Relaxed structures from a DFT study of Zn on W's site at the 1/2⟨111⟩ screw dislocation in W (Im-3m)

They can include metastable forms and reference structures, such as a clean host or a free molecule. Learned potentials proposed many of the starting structures, and made any amorphous part.

The defect in the dipole's cell (W692Zn), relaxed in PBEsol with the first 510 atoms held:
693
Lattice="27.0911 -24.573 1.3645 27.0911 24.573 -1.3645 0 0 8.1959" pbc="T T T"
W 27.739 21.22 -1.048
W 14.846 12.286 -0.56
W 38.057 12.286 -0.622
W 18.725 10.058 -0.394
W 34.188 10.056 -0.444
W 18.725 14.513 -0.394
W 34.188 14.516 -0.444
W 18.73 5.598 -0.292
W 22.596 7.825 -0.271
W 30.321 7.82 -0.297
W 26.46 10.053 -0.285
W 22.595 12.285 -0.315
W 30.324 12.285 -0.341
W 26.46 14.517 -0.285
W 22.596 16.746 -0.27
W 30.321 16.75 -0.297
W 30.312 3.35 -0.165
W 26.457 5.587 -0.202
W 26.457 18.983 -0.201
W 30.312 21.222 -0.164
W 18.73 1.13 -0.056
W 9.648 3.382 -0.082
W 22.593 3.359 -0.137
W 44.512 5.593 -0.102
W 26.447 1.117 -0.048
W 26.448 23.455 -0.047
W 40.648 3.377 0.072
W 9.663 7.834 0.073
W 18.719 -3.354 0.215
W 34.16 -3.37 0.227
W 14.889 -1.138 0.218
W 38.027 -1.144 0.23
W 40.638 7.83 0.151
W 47.11 -3.366 0.29
W 13.558 5.616 0.33
W 13.552 10.061 0.293
W 4.501 -1.111 0.377
W 43.255 -1.134 0.372
W 50.966 -1.122 0.412
W 36.764 5.599 0.416
W 36.767 10.057 0.356
W 36.767 14.515 0.355
W 14.84 -5.6 0.491
W 8.349 1.134 0.536
W 47.103 1.11 0.531
W 17.436 7.83 0.506
W 32.897 7.823 0.546
W 17.432 12.285 0.46
W 32.9 12.285 0.502
W 32.897 16.749 0.546
W 38.052 -10.062 0.614
W 38.046 -5.617 0.577
W 21.306 10.056 0.584
W 29.036 10.053 0.603
W 25.172 12.285 0.616
W 21.306 14.514 0.584
W 29.035 14.518 0.603
W 13.577 1.143 0.677
W 36.715 1.137 0.689
W 17.444 3.369 0.681
W 32.885 3.353 0.693
W 21.307 5.595 0.679
W 29.031 5.586 0.688
W 25.172 7.822 0.658
W 25.172 16.748 0.659
W 21.307 18.976 0.68
W 29.031 18.985 0.689
W 10.966 -7.831 0.756
W 41.941 -7.835 0.835
W 10.956 -3.378 0.835
W 25.167 3.355 0.781
W 43.236 3.365 0.773
W 25.166 21.217 0.783
W 21.302 1.125 0.865
W 29.02 1.113 0.852
W 8.365 5.604 0.854
W 43.219 7.826 0.924
W 7.092 -5.594 1.009
W 41.956 -3.383 0.989
W 17.446 -1.116 1.026
W 25.157 -1.118 0.955
W 32.874 -1.131 0.963
W 45.821 -5.601 1.074
W 39.346 1.143 1.141
W 12.257 3.415 1.137
W 39.347 5.603 1.138
W 12.257 7.837 1.137
W 39.348 10.059 1.138
W 49.684 -3.36 1.23
W 7.067 -1.116 1.246
W 17.422 -5.593 1.263
W 36.739 -3.383 1.285
W 45.821 -1.131 1.311
W 16.141 10.059 1.327
W 35.477 12.286 1.317
W 16.141 14.512 1.328
W 36.754 -7.834 1.438
W 13.556 -3.378 1.437
W 3.211 1.126 1.408
W 49.675 1.114 1.422
W 16.149 5.603 1.419
W 35.477 7.826 1.351
W 35.476 16.746 1.351
W 13.547 -12.287 1.528
W 13.547 -7.831 1.515
W 35.459 3.365 1.501
W 20.017 7.828 1.501
W 23.884 10.054 1.53
W 31.611 10.053 1.461
W 20.015 12.285 1.454
W 27.748 12.285 1.518
W 23.884 14.516 1.531
W 31.611 14.518 1.461
W 20.017 16.743 1.502
W 10.935 1.141 1.594
W 41.98 1.137 1.584
W 7.069 3.37 1.591
W 45.81 3.354 1.582
W 23.882 5.591 1.617
W 31.605 5.588 1.551
W 27.747 7.82 1.56
W 27.747 16.75 1.561
W 23.882 18.98 1.618
W 31.605 18.983 1.552
W 40.643 -10.062 1.658
W 40.648 -5.617 1.696
W 16.163 1.133 1.737
W 31.592 1.111 1.744
W 20.019 3.365 1.655
W 27.739 3.351 1.683
W 27.739 21.22 1.684
W 9.673 -5.6 1.781
W 23.876 1.121 1.778
W 27.728 -23.452 1.859
W 44.527 -7.831 1.871
W 20.012 -1.111 1.896
W 27.729 -1.121 1.861
W 35.441 -1.134 1.903
W 10.956 5.617 1.943
W 41.931 5.599 1.859
W 41.928 10.058 1.919
W 44.535 -3.37 2.048
W 40.669 -1.142 2.046
W 5.793 -3.355 2.058
W 16.145 -3.365 2.138
W 9.624 -1.138 2.056
W 38.057 7.83 2.124
W 38.057 12.286 2.11
W 35.455 -5.603 2.22
W 1.929 -1.114 2.218
W 48.393 -1.127 2.232
W 38.048 3.378 2.202
W 14.85 7.834 2.201
W 14.846 12.286 2.172
W 16.128 -7.826 2.288
W 5.783 1.13 2.329
W 52.247 1.117 2.321
W 18.725 10.058 2.338
W 34.188 10.056 2.288
W 18.725 14.513 2.338
W 34.188 14.516 2.288
W 44.537 1.116 2.394
W 14.865 3.382 2.354
W 18.73 5.598 2.44
W 34.182 5.592 2.377
W 30.321 7.82 2.435
W 26.46 10.053 2.447
W 22.595 12.285 2.417
W 30.324 12.285 2.391
W 26.46 14.517 2.447
W 30.321 16.75 2.435
W 39.348 -12.287 2.501
W 12.256 -10.059 2.502
W 39.347 -7.838 2.502
W 12.257 -5.603 2.502
W 39.347 -3.416 2.502
W 12.258 -1.144 2.499
W 26.457 5.587 2.53
W 22.596 7.825 2.461
W 22.596 16.746 2.462
W 26.457 18.983 2.531
W 34.158 1.115 2.613
W 9.648 3.382 2.65
W 22.593 3.359 2.595
W 30.312 3.35 2.567
W 44.512 5.593 2.63
W 30.312 21.222 2.568
W 18.73 1.13 2.676
W 26.447 1.117 2.684
W 26.448 23.455 2.685
W 43.239 -5.604 2.786
W 22.584 -1.114 2.787
W 30.302 -1.126 2.774
W 40.648 3.377 2.804
W 9.663 7.834 2.805
W 8.368 -3.366 2.867
W 18.719 -3.354 2.947
W 40.638 7.83 2.883
W 34.16 -3.37 2.959
W 47.11 -3.366 3.022
W 14.889 -1.138 2.95
W 38.027 -1.144 2.962
W 13.552 10.061 3.025
W 4.501 -1.111 3.109
W 43.255 -1.134 3.104
W 50.966 -1.122 3.144
W 13.558 5.616 3.062
W 36.764 5.599 3.148
W 36.767 10.057 3.088
W 36.767 14.515 3.087
W 14.84 -5.6 3.223
W 17.436 7.83 3.238
W 17.432 12.285 3.192
W 32.9 12.285 3.234
W 38.052 -14.512 3.345
W 14.837 -10.058 3.283
W 38.052 -10.062 3.346
W 38.046 -5.617 3.309
W 8.349 1.134 3.268
W 47.103 1.11 3.263
W 32.897 7.823 3.278
W 21.306 10.056 3.316
W 29.036 10.053 3.335
W 25.172 12.285 3.348
W 21.306 14.514 3.316
W 29.035 14.518 3.335
W 32.897 16.749 3.278
W 13.577 1.143 3.409
W 36.715 1.138 3.421
W 17.444 3.369 3.413
W 32.885 3.353 3.425
W 21.307 5.595 3.411
W 29.031 5.586 3.42
W 25.172 7.822 3.39
W 25.172 16.748 3.391
W 21.307 18.976 3.412
W 29.031 18.985 3.421
W 10.966 -7.831 3.488
W 25.167 3.355 3.513
W 43.236 3.365 3.505
W 25.166 21.217 3.515
W 41.941 -7.835 3.567
W 10.956 -3.378 3.567
W 21.302 1.125 3.597
W 29.02 1.113 3.584
W 8.365 5.604 3.586
W 7.092 -5.594 3.741
W 41.956 -3.383 3.721
W 25.157 -1.118 3.687
W 32.874 -1.131 3.695
W 43.219 7.826 3.656
W 45.821 -5.601 3.806
W 17.446 -1.116 3.758
W 39.346 1.143 3.873
W 12.257 3.415 3.869
W 39.347 5.603 3.87
W 12.257 7.837 3.869
W 39.348 10.059 3.87
W 17.422 -5.593 3.995
W 36.739 -3.383 4.017
W 49.684 -3.36 3.962
W 7.067 -1.116 3.978
W 45.821 -1.131 4.042
W 35.477 12.286 4.049
W 3.211 1.126 4.14
W 35.477 7.826 4.083
W 16.141 10.059 4.059
W 16.141 14.512 4.06
W 35.476 16.746 4.083
W 13.547 -7.831 4.247
W 36.754 -7.834 4.17
W 13.556 -3.378 4.169
W 49.675 1.114 4.154
W 35.459 3.365 4.233
W 16.149 5.603 4.151
W 20.017 7.828 4.233
W 31.611 10.053 4.193
W 20.015 12.285 4.186
W 31.611 14.518 4.193
W 20.017 16.743 4.234
W 13.547 -12.287 4.26
W 10.935 1.141 4.326
W 41.98 1.137 4.316
W 7.069 3.37 4.323
W 45.811 3.354 4.314
W 23.882 5.591 4.349
W 31.605 5.588 4.283
W 27.747 7.82 4.292
W 23.884 10.054 4.262
W 27.748 12.285 4.25
W 23.884 14.516 4.263
W 27.747 16.75 4.293
W 31.605 18.983 4.283
W 40.643 -10.062 4.39
W 40.648 -5.617 4.428
W 20.019 3.365 4.387
W 27.739 3.351 4.415
W 23.882 18.98 4.35
W 27.739 21.22 4.416
W 9.673 -5.6 4.513
W 16.163 1.133 4.469
W 23.876 1.121 4.51
W 31.592 1.111 4.475
W 27.728 -23.452 4.591
W 44.527 -7.831 4.603
W 20.012 -1.111 4.628
W 27.729 -1.121 4.593
W 35.441 -1.134 4.635
W 41.931 5.599 4.591
W 10.956 5.617 4.675
W 41.928 10.058 4.651
W 5.793 -3.355 4.79
W 44.535 -3.37 4.78
W 9.624 -1.138 4.788
W 40.669 -1.142 4.778
W 38.057 12.286 4.842
W 16.145 -3.365 4.87
W 38.048 3.378 4.934
W 14.85 7.834 4.933
W 38.057 7.83 4.856
W 14.846 12.286 4.904
W 16.128 -7.827 5.02
W 35.455 -5.603 4.952
W 1.929 -1.114 4.95
W 48.393 -1.127 4.964
W 34.188 10.056 5.02
W 34.188 14.516 5.02
W 5.783 1.13 5.061
W 44.537 1.116 5.126
W 52.247 1.117 5.053
W 14.865 3.382 5.086
W 34.182 5.592 5.109
W 18.725 10.058 5.07
W 22.595 12.285 5.149
W 30.324 12.285 5.123
W 18.725 14.513 5.07
W 39.348 -12.287 5.233
W 12.256 -10.059 5.234
W 39.347 -7.838 5.234
W 12.257 -5.603 5.234
W 39.347 -3.416 5.234
W 12.258 -1.144 5.231
W 18.73 5.598 5.172
W 22.596 7.825 5.193
W 30.321 7.82 5.167
W 26.46 10.053 5.179
W 26.46 14.517 5.179
W 22.596 16.746 5.194
W 30.321 16.75 5.167
W 34.158 1.115 5.345
W 22.593 3.359 5.327
W 30.312 3.35 5.299
W 26.457 5.587 5.262
W 26.457 18.983 5.263
W 30.312 21.222 5.3
W 18.73 1.13 5.408
W 26.447 1.117 5.416
W 9.648 3.382 5.382
W 44.512 5.593 5.362
W 26.448 23.455 5.417
W 43.239 -5.604 5.518
W 22.584 -1.114 5.519
W 30.302 -1.126 5.506
W 40.648 3.377 5.536
W 9.663 7.834 5.537
W 8.368 -3.366 5.599
W 40.638 7.83 5.615
W 18.719 -3.354 5.679
W 34.16 -3.37 5.691
W 14.889 -1.138 5.682
W 38.027 -1.144 5.694
W 47.11 -3.366 5.754
W 4.501 -1.111 5.841
W 43.255 -1.134 5.836
W 13.558 5.616 5.794
W 13.552 10.061 5.757
W 36.767 10.057 5.819
W 36.767 14.515 5.819
W 50.966 -1.122 5.876
W 36.764 5.599 5.88
W 17.432 12.285 5.924
W 14.837 -10.058 6.015
W 14.84 -5.6 5.955
W 38.046 -5.617 6.041
W 8.349 1.134 6
W 47.103 1.11 5.995
W 17.436 7.83 5.97
W 32.897 7.823 6.01
W 21.306 10.056 6.048
W 32.9 12.285 5.966
W 21.306 14.514 6.048
W 32.897 16.749 6.01
W 38.052 -14.512 6.077
W 38.052 -10.062 6.078
W 13.577 1.143 6.141
W 17.444 3.369 6.145
W 21.307 5.595 6.143
W 25.172 7.822 6.122
W 29.036 10.053 6.067
W 25.172 12.285 6.08
W 29.035 14.518 6.067
W 25.172 16.748 6.123
W 21.307 18.976 6.144
W 10.966 -7.831 6.22
W 36.715 1.138 6.153
W 25.167 3.355 6.245
W 32.885 3.353 6.157
W 43.236 3.365 6.237
W 29.031 5.586 6.152
W 29.031 18.985 6.153
W 25.166 21.217 6.247
W 41.941 -7.835 6.299
W 10.956 -3.378 6.299
W 21.302 1.125 6.329
W 29.02 1.113 6.316
W 8.365 5.604 6.318
W 25.157 -1.118 6.419
W 32.874 -1.131 6.427
W 43.219 7.826 6.388
W 7.092 -5.594 6.473
W 45.821 -5.601 6.538
W 41.956 -3.383 6.453
W 17.446 -1.116 6.49
W 39.346 1.143 6.604
W 12.257 3.415 6.601
W 39.347 5.603 6.602
W 12.257 7.837 6.601
W 39.348 10.059 6.602
W 17.422 -5.593 6.727
W 36.739 -3.383 6.749
W 49.684 -3.36 6.693
W 7.067 -1.116 6.71
W 45.821 -1.131 6.774
W 35.477 7.826 6.815
W 16.141 10.059 6.791
W 35.477 12.286 6.781
W 16.141 14.512 6.792
W 35.476 16.746 6.815
W 36.754 -7.834 6.902
W 13.556 -3.378 6.901
W 3.211 1.126 6.872
W 49.675 1.114 6.886
W 16.149 5.603 6.883
W 31.611 10.053 6.925
W 20.015 12.285 6.918
W 31.611 14.518 6.926
W 13.547 -12.287 6.992
W 13.547 -7.831 6.979
W 41.98 1.137 7.048
W 35.459 3.365 6.965
W 45.81 3.354 7.046
W 31.605 5.588 7.015
W 20.017 7.828 6.965
W 27.747 7.82 7.024
W 23.884 10.054 6.994
W 27.748 12.285 6.982
W 23.884 14.516 6.995
W 20.017 16.743 6.966
W 27.747 16.75 7.025
W 31.605 18.983 7.016
W 40.643 -10.062 7.122
W 10.935 1.141 7.058
W 7.069 3.37 7.055
W 20.019 3.365 7.119
W 27.739 3.351 7.147
W 23.882 5.591 7.081
W 23.882 18.98 7.082
W 9.673 -5.6 7.245
W 40.648 -5.617 7.16
W 16.163 1.133 7.201
W 23.876 1.121 7.242
W 31.592 1.111 7.208
W 27.728 -23.452 7.323
W 44.527 -7.831 7.335
W 27.729 -1.121 7.325
W 41.931 5.599 7.323
W 20.012 -1.111 7.36
W 35.441 -1.134 7.367
W 10.956 5.617 7.407
W 41.928 10.058 7.383
W 5.793 -3.355 7.522
W 44.535 -3.37 7.512
W 9.624 -1.138 7.52
W 40.669 -1.142 7.51
W 16.145 -3.365 7.602
W 38.057 7.83 7.588
W 35.455 -5.603 7.684
W 1.929 -1.114 7.682
W 48.393 -1.127 7.696
W 38.048 3.378 7.666
W 14.85 7.834 7.665
W 16.128 -7.827 7.752
W 5.783 1.13 7.793
W 52.247 1.117 7.785
W 14.865 3.382 7.819
W 34.182 5.592 7.841
W 44.537 1.116 7.858
W 39.348 -12.287 7.966
W 12.256 -10.059 7.966
W 39.347 -7.838 7.966
W 12.257 -5.603 7.966
W 39.347 -3.416 7.966
W 12.258 -1.144 7.963
W 34.158 1.115 8.077
W 43.239 -5.604 8.25
W 30.302 -1.126 8.238
W 8.368 -3.366 8.331
W 22.584 -1.114 8.251
W 14.837 -10.058 8.748
W 38.052 -14.512 8.809
W 4.494 3.365 0.618
W 47.091 5.59 0.723
W 29.011 -3.359 1.044
W 25.147 -18.982 1.107
W 25.147 -5.59 1.108
W 21.293 -3.352 1.072
W 32.874 -18.973 1.198
W 21.285 -16.75 1.203
W 29.007 -16.745 1.178
W 25.157 -14.492 1.208
W 21.283 -12.286 1.248
W 28.977 -12.286 1.241
W 25.158 -10.08 1.208
W 21.285 -7.822 1.203
W 29.007 -7.827 1.179
W 32.874 -5.599 1.199
W 32.876 -14.513 1.3
W 32.877 -10.06 1.3
W 17.416 -14.517 1.35
W 17.416 -10.056 1.35
W 36.757 -12.287 1.467
W 23.866 -21.219 1.955
W 27.721 -18.977 2.021
W 27.721 -5.595 2.022
W 23.865 -3.353 1.956
W 31.585 -3.365 1.985
W 23.858 -16.751 2.073
W 31.584 -16.742 2.137
W 27.728 -14.534 2.1
W 23.838 -12.286 2.114
W 27.728 -10.038 2.101
W 23.858 -7.821 2.074
W 31.584 -7.83 2.138
W 20 -5.589 2.088
W 19.996 -14.517 2.177
W 31.59 -12.286 2.182
W 19.997 -10.055 2.178
W 35.462 -14.513 2.311
W 16.127 -12.286 2.322
W 35.463 -10.06 2.312
W 48.383 3.351 2.438
W 26.437 -21.216 2.856
W 26.438 -3.357 2.858
W 22.574 -18.983 2.952
W 30.295 -18.974 2.958
W 26.432 -16.748 2.979
W 22.57 -14.518 3.035
Zn 26.438 -12.286 3.022
W 22.57 -10.054 3.035
W 26.433 -7.824 2.98
W 22.574 -5.589 2.953
W 30.295 -5.598 2.959
W 18.708 -16.749 3.093
W 34.167 -16.742 3.133
W 30.296 -14.514 3.055
W 18.707 -12.286 3.135
W 30.297 -10.058 3.055
W 18.708 -7.824 3.093
W 34.167 -7.831 3.133
W 34.169 -12.286 3.18
W 4.493 3.366 3.35
W 47.09 5.589 3.455
W 29.011 -21.212 3.774
W 25.148 -18.98 3.839
W 25.147 -5.591 3.84
W 21.292 -3.351 3.803
W 29.01 -3.36 3.776
W 32.873 -18.972 3.93
W 21.286 -16.749 3.935
W 29.009 -16.746 3.913
W 25.134 -14.533 3.929
W 25.135 -10.038 3.929
W 21.286 -7.823 3.936
W 29.009 -7.826 3.914
W 32.873 -5.6 3.931
W 32.876 -14.512 4.032
W 21.281 -12.286 3.984
W 29.029 -12.286 3.963
W 32.876 -10.06 4.033
W 17.417 -14.516 4.082
W 17.418 -10.057 4.082
W 36.759 -12.287 4.199
W 23.865 -21.221 4.687
W 23.865 -3.352 4.688
W 31.584 -3.367 4.716
W 27.722 -18.978 4.754
W 23.858 -16.749 4.809
W 27.704 -14.491 4.823
W 23.885 -12.286 4.835
W 27.704 -10.081 4.823
W 23.858 -7.823 4.81
W 19.999 -5.588 4.82
W 27.722 -5.594 4.754
W 31.585 -16.743 4.87
W 19.995 -14.517 4.91
W 31.587 -12.286 4.916
W 19.995 -10.055 4.91
W 31.585 -7.83 4.87
W 35.464 -14.513 5.043
W 35.464 -10.06 5.044
W 16.128 -12.286 5.053
W 48.384 3.352 5.17
W 26.438 -21.215 5.588
W 26.438 -3.357 5.59
W 22.573 -18.986 5.683
W 30.296 -18.976 5.691
W 26.435 -16.749 5.713
W 26.435 -7.823 5.714
W 22.573 -5.587 5.684
W 30.296 -5.596 5.692
W 18.709 -16.749 5.825
W 22.567 -14.517 5.77
W 30.297 -14.517 5.789
W 26.432 -12.286 5.779
W 22.567 -10.055 5.77
W 30.297 -10.055 5.79
W 18.709 -7.824 5.825
W 34.167 -16.741 5.865
W 18.705 -12.286 5.869
W 34.171 -12.286 5.912
W 34.167 -7.832 5.866
W 4.493 3.367 6.082
W 47.09 5.59 6.187
W 29.01 -21.213 6.506
W 21.293 -3.352 6.535
W 29.01 -3.36 6.508
W 25.146 -18.982 6.57
W 29.003 -16.737 6.638
W 29.003 -7.835 6.639
W 25.146 -5.59 6.571
W 32.874 -18.972 6.662
W 21.286 -16.751 6.666
W 25.142 -14.519 6.653
W 21.291 -12.286 6.709
W 29.012 -12.286 6.686
W 25.142 -10.053 6.653
W 21.286 -7.821 6.666
W 32.874 -5.6 6.663
W 17.416 -14.517 6.814
W 32.877 -14.511 6.763
W 17.417 -10.056 6.814
W 32.878 -10.061 6.763
W 36.758 -12.287 6.931
W 23.866 -21.221 7.419
W 23.866 -3.352 7.42
W 31.584 -3.367 7.448
W 27.723 -18.978 7.486
W 23.862 -16.742 7.544
W 23.862 -7.83 7.545
W 27.723 -5.594 7.487
W 31.584 -16.744 7.603
W 19.995 -14.516 7.643
W 27.72 -14.519 7.573
W 23.853 -12.286 7.586
W 19.995 -10.056 7.643
W 27.72 -10.053 7.573
W 31.584 -7.829 7.604
W 19.999 -5.589 7.552
W 31.578 -12.286 7.652
W 35.463 -14.513 7.775
W 16.128 -12.286 7.786
W 35.463 -10.06 7.776
W 48.384 3.352 7.903
W 26.438 -21.215 8.32
W 26.438 -3.358 8.322
W 22.573 -18.985 8.414
W 30.296 -18.976 8.422
W 26.43 -16.749 8.44
W 26.43 -7.823 8.441
W 22.574 -5.588 8.415
W 30.296 -5.596 8.423
W 22.569 -14.521 8.497
W 30.299 -14.513 8.517
W 26.431 -12.286 8.462
W 22.569 -10.051 8.497
W 30.299 -10.059 8.517
W 18.709 -16.749 8.557
W 34.166 -16.742 8.597
W 18.705 -12.286 8.6
W 34.171 -12.286 8.643
W 18.709 -7.825 8.557
W 34.166 -7.831 8.597
W 29.011 -21.214 9.238

The defect in the perfect supercell (W215Zn), relaxed in PBEsol with the first 36 atoms held:
216
Lattice="20.6059 0 -0.9107 11.5908 20.0759 0 0 0 8.1959" pbc="T T T"
W 7.727 8.923 0
W 11.591 11.153 0
W 23.182 13.384 0
W 19.318 15.615 0
W 10.303 8.923 0.911
W 6.439 11.153 0.911
W 18.03 13.384 0.911
W 21.894 15.615 0.911
W 9.015 6.692 1.821
W 9.015 11.153 1.821
W 20.606 13.384 1.821
W 20.606 17.845 1.821
W 7.727 8.923 2.732
W 11.591 11.153 2.732
W 23.182 13.384 2.732
W 19.318 15.615 2.732
W 10.303 8.923 3.643
W 6.439 11.153 3.643
W 18.03 13.384 3.643
W 21.894 15.615 3.643
W 9.015 6.692 4.553
W 9.015 11.153 4.553
W 20.606 13.384 4.553
W 20.606 17.845 4.553
W 7.727 8.923 5.464
W 11.591 11.153 5.464
W 23.182 13.384 5.464
W 19.318 15.615 5.464
W 10.303 8.923 6.375
W 6.439 11.153 6.375
W 18.03 13.384 6.375
W 21.894 15.615 6.375
W 9.015 6.692 7.285
W 9.015 11.153 7.285
W 20.606 13.384 7.285
W 20.606 17.845 7.285
W 7.726 0 0
W 15.454 0.002 0
W 3.865 2.231 -0.005
W 11.595 2.231 -0.002
Zn 19.318 2.23 -0.001
W 7.726 4.461 0
W 15.456 4.461 0
W 3.861 6.69 0
W 11.592 6.692 0
W 19.318 6.689 -0.001
W 15.456 8.92 0.001
W 23.18 8.921 -0.002
W 19.318 11.152 0
W 7.727 13.385 0
W 15.454 13.383 0
W 11.59 15.617 0.001
W 27.047 15.617 0.002
W 15.451 17.848 0
W 23.182 17.847 0
W 2.574 0.001 0.91
W 10.304 0.001 0.91
W 6.435 2.23 0.912
W 14.166 2.231 0.915
W 2.576 4.46 0.909
W 10.304 4.461 0.91
W 18.022 4.479 0.917
W 6.439 6.691 0.911
W 14.169 6.69 0.91
W 21.894 6.691 0.913
W 18.031 8.92 0.909
W 14.167 11.154 0.91
W 21.894 11.153 0.911
W 10.303 13.386 0.911
W 25.758 13.385 0.91
W 14.165 15.617 0.909
W 29.621 15.618 0.911
W 10.303 17.849 0.911
W 18.029 17.846 0.91
W 25.76 17.847 0.91
W 29.611 20.062 0.918
W 5.149 0.002 1.821
W 12.881 0.002 1.821
W 20.59 0.028 1.802
W 1.306 2.232 1.828
W 9.017 2.231 1.82
W 16.771 2.232 1.804
W 20.593 4.436 1.803
W 5.149 4.46 1.821
W 12.881 4.46 1.822
W 16.744 6.689 1.82
W 5.151 8.922 1.821
W 12.878 8.924 1.821
W 20.606 8.92 1.82
W 16.742 11.152 1.821
W 24.469 11.153 1.821
W 12.878 13.384 1.822
W 16.741 15.615 1.821
W 24.469 15.615 1.821
W 12.878 17.845 1.825
W 28.333 17.848 1.821
W 7.728 0 2.732
W 15.453 0.003 2.734
W 3.86 2.231 2.731
W 11.591 2.231 2.732
W 7.728 4.46 2.732
W 15.454 4.459 2.734
W 3.862 6.69 2.731
W 11.592 6.691 2.732
W 19.32 6.692 2.733
W 15.454 8.922 2.733
W 23.181 8.922 2.731
W 19.318 11.152 2.732
W 7.727 13.384 2.732
W 15.454 13.385 2.732
W 11.59 15.618 2.732
W 27.045 15.615 2.734
W 15.453 17.846 2.732
W 23.183 17.846 2.732
W 19.316 2.232 2.755
W 10.303 0 3.642
W 18.029 -0.001 3.642
W 6.44 2.23 3.643
W 14.176 2.231 3.641
W 2.575 4.464 3.644
W 10.303 4.462 3.642
W 18.03 4.462 3.64
W 6.438 6.69 3.643
W 14.169 6.693 3.641
W 21.89 6.683 3.638
W 18.03 8.92 3.641
W 14.167 11.153 3.643
W 21.893 11.153 3.642
W 10.303 13.387 3.643
W 25.758 13.386 3.642
W 14.165 15.615 3.642
W 29.62 15.617 3.641
W 10.304 17.846 3.646
W 18.029 17.847 3.642
W 25.76 17.846 3.641
W 14.166 20.074 3.644
W 12.873 17.855 4.55
W 5.149 0.003 4.552
W 12.881 0.003 4.555
W 1.29 2.231 4.551
W 9.015 2.231 4.553
W 16.741 2.232 4.555
W 5.15 4.459 4.551
W 12.881 4.458 4.554
W 20.608 4.463 4.553
W 16.748 6.682 4.556
W 24.467 6.692 4.554
W 5.152 8.921 4.553
W 12.878 8.922 4.554
W 20.608 8.921 4.554
W 16.743 11.153 4.553
W 24.469 11.152 4.554
W 12.878 13.384 4.553
W 16.743 15.616 4.553
W 24.469 15.616 4.554
W 28.337 17.855 4.557
W 19.321 2.231 5.44
W 0.001 0 5.466
W 7.727 0 5.464
W 15.455 -0.002 5.462
W 3.854 2.231 5.465
W 11.59 2.231 5.463
W 7.727 4.461 5.464
W 15.456 4.464 5.462
W 11.592 6.691 5.464
W 19.317 6.691 5.46
W 15.456 8.922 5.465
W 23.182 8.922 5.462
W 19.319 11.151 5.463
W 7.728 13.384 5.465
W 15.454 13.385 5.463
W 11.591 15.618 5.465
W 27.046 15.615 5.465
W 15.451 17.845 5.465
W 23.183 17.847 5.464
W 30.907 17.846 5.462
W 2.576 0.003 6.372
W 10.303 0.001 6.374
W 18.044 0.026 6.392
W 6.439 2.23 6.374
W 14.17 2.231 6.375
W 21.865 2.23 6.391
W 18.046 4.435 6.392
W 2.578 4.459 6.372
W 10.303 4.461 6.374
W 6.438 6.691 6.374
W 14.168 6.691 6.374
W 21.894 6.69 6.374
W 18.031 8.919 6.374
W 14.167 11.152 6.375
W 21.894 11.153 6.374
W 10.303 13.386 6.375
W 25.758 13.384 6.375
W 14.167 15.615 6.373
W 18.028 17.846 6.374
W 25.759 17.847 6.375
W 5.149 0.002 7.284
W 12.881 0.001 7.285
W 9.013 2.231 7.286
W 16.725 2.231 7.278
W 5.15 4.46 7.285
W 12.882 4.46 7.285
W 20.616 4.476 7.277
W 16.743 6.693 7.281
W 5.152 8.922 7.285
W 12.88 8.922 7.285
W 20.606 8.919 7.285
W 16.742 11.153 7.285
W 24.469 11.152 7.286
W 12.879 13.385 7.285
W 9.015 15.618 7.286
W 16.743 15.614 7.285
W 24.47 15.616 7.285
W 12.877 17.848 7.286
W 28.334 17.846 7.282
W 11.599 20.059 8.189
